Relaxed structures from a DFT study of cyclo[SiSiSi] adsorbed on Ru(0001)

They can include metastable forms and reference structures, such as a clean host or a free molecule. Learned potentials proposed many of the starting structures, and made any amorphous part.

A slab (Ru64Si3), relaxed in rev-vdW-DF2 with the first 32 atoms held:
67
Lattice="10.8425 0 0 -5.4212 9.3898 0 0 0 22.5" pbc="T T F"
Ru 0 1.565 6
Ru 2.711 1.565 6
Ru 5.421 1.565 6
Ru 8.132 1.565 6
Ru -1.355 3.912 6
Ru 1.355 3.912 6
Ru 4.066 3.912 6
Ru 6.777 3.912 6
Ru -2.711 6.26 6
Ru 0 6.26 6
Ru 2.711 6.26 6
Ru 5.421 6.26 6
Ru -4.066 8.607 6
Ru -1.355 8.607 6
Ru 1.355 8.607 6
Ru 4.066 8.607 6
Ru 1.355 0.783 8.138
Ru 4.066 0.783 8.138
Ru 6.777 0.783 8.138
Ru 9.487 0.783 8.138
Ru 0 3.13 8.138
Ru 2.711 3.13 8.138
Ru 5.421 3.13 8.138
Ru 8.132 3.13 8.138
Ru -1.355 5.477 8.138
Ru 1.355 5.477 8.138
Ru 4.066 5.477 8.138
Ru 6.777 5.477 8.138
Ru -2.711 7.825 8.138
Ru 0 7.825 8.138
Ru 2.711 7.825 8.138
Ru 5.421 7.825 8.138
Ru 4.072 3.889 10.245
Ru -4.042 8.614 10.245
Ru 1.347 8.612 10.241
Ru 0.008 1.555 10.274
Ru 2.717 1.561 10.282
Ru 5.427 1.559 10.284
Ru 8.141 1.554 10.274
Ru -1.348 3.908 10.268
Ru 1.368 3.911 10.274
Ru 6.78 3.91 10.274
Ru -2.707 6.258 10.274
Ru 0.013 6.258 10.274
Ru 2.714 6.254 10.259
Ru 5.433 6.253 10.259
Ru -1.347 8.605 10.284
Ru 4.073 8.607 10.259
Ru 1.375 0.789 12.33
Ru 4.071 0.779 12.337
Ru 6.765 0.786 12.332
Ru 0.001 3.13 12.337
Ru 2.715 3.109 12.33
Ru 5.427 3.11 12.329
Ru 8.138 3.13 12.332
Ru -1.352 5.472 12.332
Ru -2.691 7.83 12.329
Ru -0.009 7.833 12.332
Ru 9.494 0.825 12.412
Ru 1.322 5.45 12.412
Ru 4.068 5.428 12.358
Ru 6.817 5.454 12.412
Ru 2.675 7.845 12.36
Ru 5.465 7.847 12.358
Si 2.737 6.271 14.213
Si 5.402 6.271 14.214
Si 4.069 8.579 14.213

A slab (Ru64Si3), relaxed in rev-vdW-DF2 with the first 32 atoms held:
67
Lattice="10.8425 0 0 -5.4212 9.3898 0 0 0 22.5" pbc="T T F"
Ru 0 1.565 6
Ru 2.711 1.565 6
Ru 5.421 1.565 6
Ru 8.132 1.565 6
Ru -1.355 3.912 6
Ru 1.355 3.912 6
Ru 4.066 3.912 6
Ru 6.777 3.912 6
Ru -2.711 6.26 6
Ru 0 6.26 6
Ru 2.711 6.26 6
Ru 5.421 6.26 6
Ru -4.066 8.607 6
Ru -1.355 8.607 6
Ru 1.355 8.607 6
Ru 4.066 8.607 6
Ru 1.355 0.783 8.138
Ru 4.066 0.783 8.138
Ru 6.777 0.783 8.138
Ru 9.487 0.783 8.138
Ru 0 3.13 8.138
Ru 2.711 3.13 8.138
Ru 5.421 3.13 8.138
Ru 8.132 3.13 8.138
Ru -1.355 5.477 8.138
Ru 1.355 5.477 8.138
Ru 4.066 5.477 8.138
Ru 6.777 5.477 8.138
Ru -2.711 7.825 8.138
Ru 0 7.825 8.138
Ru 2.711 7.825 8.138
Ru 5.421 7.825 8.138
Ru 0.02 1.565 10.249
Ru 8.126 1.566 10.248
Ru 2.72 6.242 10.248
Ru 5.425 6.241 10.247
Ru -4.048 8.613 10.247
Ru 1.351 8.612 10.248
Ru 4.072 8.604 10.245
Ru 2.718 1.56 10.268
Ru 5.426 1.562 10.273
Ru -1.347 3.905 10.273
Ru 1.365 3.907 10.272
Ru 4.073 3.909 10.268
Ru 6.782 3.906 10.273
Ru -2.707 6.257 10.27
Ru 0.011 6.257 10.273
Ru -1.347 8.605 10.274
Ru 4.067 0.768 12.332
Ru 2.706 3.133 12.333
Ru 5.434 3.135 12.332
Ru 0.007 3.154 12.33
Ru 8.129 3.152 12.33
Ru -1.356 5.479 12.332
Ru 1.338 5.458 12.33
Ru 6.798 5.46 12.331
Ru -2.684 7.815 12.331
Ru -0.021 7.816 12.33
Ru 1.368 0.791 12.409
Ru 6.769 0.788 12.412
Ru 9.492 0.797 12.353
Ru 4.065 5.462 12.409
Ru 2.701 7.813 12.353
Ru 5.441 7.813 12.353
Si 4.074 7.083 14.255
Si 2.762 9.361 14.254
Si 5.39 9.362 14.255
